Relaxed crystal structures

LiAuF6 (R-3), relaxed in r2SCAN:
{"group": "R-3", "cell": {"a": 4.965, "c": 13.642}, "sites": [["Li", "3a", 0, 0, 0], ["Au", "3b", 0, 0, 0.5], ["F", "18f", 0.0126, 0.362, 0.248]]}

KAuF6 (R-3), relaxed in r2SCAN:
{"group": "R-3", "cell": {"a": 7.459, "c": 7.267}, "sites": [["K", "3a", 0, 0, 0], ["Au", "3b", 0, 0, 0.5], ["F", "18f", 0.1682, 0.2277, 0.6583]]}

AgSbF6 (R-3), relaxed in r2SCAN:
{"group": "R-3", "cell": {"a": 5.274, "c": 15.745}, "sites": [["Ag", "3a", 0, 0, 0], ["Sb", "3b", 0, 0, 0.5], ["F", "18f", 0.0468, 0.3679, 0.2368]]}

CuSbF6 (R-3), relaxed in r2SCAN:
{"group": "R-3", "cell": {"a": 5.407, "c": 14.121}, "sites": [["Cu", "3a", 0, 0, 0], ["Sb", "3b", 0, 0, 0.5], ["F", "18f", 0.0148, 0.4105, 0.2462]]}

AgTaF6 (R-3), relaxed in r2SCAN:
{"group": "R-3", "cell": {"a": 5.27, "c": 16.149}, "sites": [["Ag", "3a", 0, 0, 0], ["Ta", "3b", 0, 0, 0.5], ["F", "18f", 0.0388, 0.3725, 0.2355]]}

HgGeF6 (R-3), relaxed in r2SCAN:
{"group": "R-3", "cell": {"a": 5.107, "c": 14.236}, "sites": [["Hg", "3a", 0, 0, 0], ["Ge", "3b", 0, 0, 0.5], ["F", "18f", 0.0539, 0.3704, 0.2399]]}

AgAsF6 (R-3), no spin, relaxed in r2SCAN:
{"group": "R-3", "cell": {"a": 5.171, "c": 14.511}, "sites": [["Ag", "3a", 0, 0, 0], ["As", "3b", 0, 0, 0.5], ["F", "18f", 0.079, 0.3747, 0.2361]]}

HgZrF6 (R-3), relaxed in r2SCAN:
{"group": "R-3", "cell": {"a": 5.408, "c": 15.564}, "sites": [["Hg", "3a", 0, 0, 0], ["Zr", "3b", 0, 0, 0.5], ["F", "18f", 0.0207, 0.3759, 0.2426]]}
